Relaxed structures: InGa4Sb5

In InGa4Sb5, a fraction x of the Sb atoms was replaced by P. Every composition used one cell of 10 atoms with 5 of these sites, and the atoms and the lattice relaxed.

InGa4Sb5 (Imm2), relaxed in GAM (VASP):
{"group": "Imm2", "cell": {"a": 4.532, "b": 22.654, "c": 6.402}, "sites": [["Ga", "4d", 0, 0.2022, 0.0015], ["Ga", "4d", 0, 0.3971, 0.999], ["In", "2a", 0, 0, 0.9982], ["Sb", "2b", 0, 0.5, 0.2244], ["Sb", "4d", 0, 0.1053, 0.2563], ["Sb", "4d", 0, 0.3, 0.2555]]}

InGa4Sb5 (Imm2), relaxed in r2SCAN+D3(BJ)-ATM (our DFT code):
{"group": "Imm2", "cell": {"a": 4.377, "b": 21.893, "c": 6.186}, "sites": [["Ga", "4d", 0, 0.2028, 0.0009], ["Ga", "4d", 0, 0.397, 0.999], ["In", "2a", 0, 0, 0], ["Sb", "2b", 0, 0.5, 0.2223], ["Sb", "4d", 0, 0.1059, 0.2565], ["Sb", "4d", 0, 0.3001, 0.2561]]}

InGa4Sb5 (Imm2), relaxed in HSEsol (our DFT code):
{"group": "Imm2", "cell": {"a": 4.35, "b": 21.77, "c": 6.156}, "sites": [["Ga", "4d", 0, 0.2027, 0.0009], ["Ga", "4d", 0, 0.3972, 0.999], ["In", "2a", 0, 0, 0.0001], ["Sb", "2b", 0, 0.5, 0.2236], ["Sb", "4d", 0, 0.1057, 0.2562], ["Sb", "4d", 0, 0.3001, 0.2557]]}

InGa4Sb3P2 (Imm2), relaxed in HSE06 (our DFT code):
{"group": "Imm2", "cell": {"a": 4.189, "b": 21.062, "c": 5.966}, "sites": [["Ga", "4d", 0, 0.1922, 0.0199], ["Ga", "4d", 0, 0.3961, 0.9718], ["In", "2a", 0, 0, 0.0202], ["P", "4d", 0, 0.1021, 0.2575], ["Sb", "2b", 0, 0.5, 0.2182], ["Sb", "4d", 0, 0.2996, 0.2553]]}

InGa4Sb2P3 (Cm), relaxed in r2SCAN (our DFT code):
{"group": "Cm", "cell": {"a": 21.222, "b": 4.106, "c": 5.828, "beta": 105.58}, "sites": [["Ga", "2a", 0.0937, 0.5, 0.5729], ["Ga", "2a", 0.2031, 0, 0.2363], ["Ga", "2a", 0.2975, 0.5, 0.7789], ["Ga", "2a", 0.3966, 0, 0.4247], ["In", "2a", 0.0101, 0, 0.9863], ["P", "2a", 0.1054, 0, 0.3639], ["P", "2a", 0.2999, 0, 0.5592], ["P", "2a", 0.4997, 0, 0.718], ["Sb", "2a", 0.1956, 0.5, 0.9534], ["Sb", "2a", 0.3984, 0.5, 0.1537]]}

InGa4Sb2P3 (Cm), relaxed in PBEsol (our DFT code):
{"group": "Cm", "cell": {"a": 21.142, "b": 4.093, "c": 5.804, "beta": 105.58}, "sites": [["Ga", "2a", 0.0933, 0.5, 0.5715], ["Ga", "2a", 0.2032, 0, 0.2365], ["Ga", "2a", 0.2974, 0.5, 0.7789], ["Ga", "2a", 0.3965, 0, 0.4251], ["In", "2a", 0.0106, 0, 0.9864], ["P", "2a", 0.1055, 0, 0.3641], ["P", "2a", 0.2999, 0, 0.5598], ["P", "2a", 0.4996, 0, 0.7185], ["Sb", "2a", 0.1953, 0.5, 0.9528], ["Sb", "2a", 0.3986, 0.5, 0.1536]]}

InGa4Sb2P3 (Cm), relaxed in GAM (VASP):
{"group": "Cm", "cell": {"a": 21.595, "b": 4.177, "c": 5.934, "beta": 105.66}, "sites": [["Ga", "2a", 0.0931, 0.5, 0.5715], ["Ga", "2a", 0.2025, 0, 0.2384], ["Ga", "2a", 0.2979, 0.5, 0.7776], ["Ga", "2a", 0.3971, 0, 0.4276], ["In", "2a", 0.0102, 0, 0.9844], ["P", "2a", 0.0002, 0.5, 0.7208], ["P", "2a", 0.1044, 0, 0.3608], ["P", "2a", 0.2999, 0, 0.5584], ["Sb", "2a", 0.1959, 0.5, 0.9531], ["Sb", "2a", 0.3989, 0.5, 0.1546]]}

InGa4Sb2P3 (Cm), relaxed in r2SCAN+D3(BJ)-ATM (our DFT code):
{"group": "Cm", "cell": {"a": 21.139, "b": 4.09, "c": 5.805, "beta": 105.58}, "sites": [["Ga", "2a", 0.0936, 0.5, 0.5726], ["Ga", "2a", 0.2032, 0, 0.2364], ["Ga", "2a", 0.2975, 0.5, 0.7788], ["Ga", "2a", 0.3965, 0, 0.4248], ["In", "2a", 0.0103, 0, 0.9865], ["P", "2a", 0.1055, 0, 0.3642], ["P", "2a", 0.2999, 0, 0.5594], ["P", "2a", 0.4996, 0, 0.7179], ["Sb", "2a", 0.1955, 0.5, 0.9532], ["Sb", "2a", 0.3984, 0.5, 0.1535]]}

InGa4Sb2P3 (Cm), relaxed in HSEsol (our DFT code):
{"group": "Cm", "cell": {"a": 21.055, "b": 4.07, "c": 5.783, "beta": 105.6}, "sites": [["Ga", "2a", 0.1033, 0.5, 0.5751], ["Ga", "2a", 0.2024, 0, 0.2207], ["Ga", "2a", 0.2969, 0.5, 0.7641], ["Ga", "2a", 0.4065, 0, 0.4276], ["In", "2a", 0.4898, 0.5, 0.0134], ["P", "2a", 0.0003, 0.5, 0.2807], ["P", "2a", 0.2001, 0.5, 0.4407], ["P", "2a", 0.3947, 0.5, 0.6367], ["Sb", "2a", 0.1014, 0, 0.8465], ["Sb", "2a", 0.3045, 0, 0.0473]]}

InGa4Sb2P3 (Cm), relaxed in HSE06 (our DFT code):
{"group": "Cm", "cell": {"a": 21.25, "b": 4.108, "c": 5.838, "beta": 105.61}, "sites": [["Ga", "2a", 0.0936, 0.5, 0.573], ["Ga", "2a", 0.2029, 0, 0.2358], ["Ga", "2a", 0.2976, 0.5, 0.7793], ["Ga", "2a", 0.3967, 0, 0.4247], ["In", "2a", 0.01, 0, 0.9865], ["P", "2a", 0.1051, 0, 0.3631], ["P", "2a", 0.2999, 0, 0.559], ["P", "2a", 0.4998, 0, 0.7195], ["Sb", "2a", 0.1957, 0.5, 0.9529], ["Sb", "2a", 0.3986, 0.5, 0.1536]]}

InGa4SbP4 (Cm), relaxed in PBEsol (our DFT code):
{"group": "Cm", "cell": {"a": 20.754, "b": 3.996, "c": 5.664, "beta": 105.67}, "sites": [["Ga", "2a", 0.0934, 0.5, 0.582], ["Ga", "2a", 0.2031, 0, 0.2469], ["Ga", "2a", 0.3072, 0.5, 0.7983], ["Ga", "2a", 0.396, 0, 0.3848], ["In", "2a", 0.0009, 0, 0.989], ["P", "2a", 0.102, 0, 0.362], ["P", "2a", 0.3046, 0, 0.5623], ["P", "2a", 0.3979, 0.5, 0.1534], ["P", "2a", 0.4952, 0, 0.7117], ["Sb", "2a", 0.1998, 0.5, 0.957]]}

InGa4SbP4 (Cm), relaxed in HSE06 (our DFT code):
{"group": "Cm", "cell": {"a": 20.854, "b": 4.011, "c": 5.695, "beta": 105.7}, "sites": [["Ga", "2a", 0.0936, 0.5, 0.5825], ["Ga", "2a", 0.2029, 0, 0.2459], ["Ga", "2a", 0.307, 0.5, 0.7985], ["Ga", "2a", 0.3963, 0, 0.3855], ["In", "2a", 0.0007, 0, 0.9889], ["P", "2a", 0.1018, 0, 0.3613], ["P", "2a", 0.3045, 0, 0.5618], ["P", "2a", 0.3979, 0.5, 0.153], ["P", "2a", 0.4955, 0, 0.7127], ["Sb", "2a", 0.1998, 0.5, 0.9572]]}

InGa4P5 (Imm2), relaxed in GAM (VASP):
{"group": "Imm2", "cell": {"a": 3.954, "b": 19.793, "c": 5.599}, "sites": [["Ga", "4d", 0, 0.2023, 0.998], ["Ga", "4d", 0, 0.3969, 0.0008], ["In", "2a", 0, 0, 0.0017], ["P", "2b", 0, 0.5, 0.7802], ["P", "4d", 0, 0.106, 0.7424], ["P", "4d", 0, 0.2999, 0.7442]]}

InGa4P5 (Imm2), relaxed in r2SCAN+D3(BJ)-ATM (our DFT code):
{"group": "Imm2", "cell": {"a": 3.899, "b": 19.538, "c": 5.524}, "sites": [["Ga", "4d", 0, 0.2028, 0.0013], ["Ga", "4d", 0, 0.3965, 0.9993], ["In", "2a", 0, 0, 0.0002], ["P", "2b", 0, 0.5, 0.2163], ["P", "4d", 0, 0.1069, 0.2583], ["P", "4d", 0, 0.2999, 0.2565]]}

InGa4P5 (Imm2), relaxed in HSEsol (our DFT code):
{"group": "Imm2", "cell": {"a": 3.887, "b": 19.477, "c": 5.509}, "sites": [["Ga", "4d", 0, 0.2027, 0.0011], ["Ga", "4d", 0, 0.3966, 0.9993], ["In", "2a", 0, 0, 0.0002], ["P", "2b", 0, 0.5, 0.2179], ["P", "4d", 0, 0.1066, 0.2579], ["P", "4d", 0, 0.2999, 0.2562]]}

InGa4P5 (Imm2), relaxed in HSE06 (our DFT code):
{"group": "Imm2", "cell": {"a": 3.918, "b": 19.638, "c": 5.556}, "sites": [["Ga", "4d", 0, 0.2026, 0.9986], ["Ga", "4d", 0, 0.3967, 0.0007], ["In", "2a", 0, 0, 0.0002], ["P", "2b", 0, 0.5, 0.782], ["P", "4d", 0, 0.1065, 0.7421], ["P", "4d", 0, 0.2999, 0.7439]]}
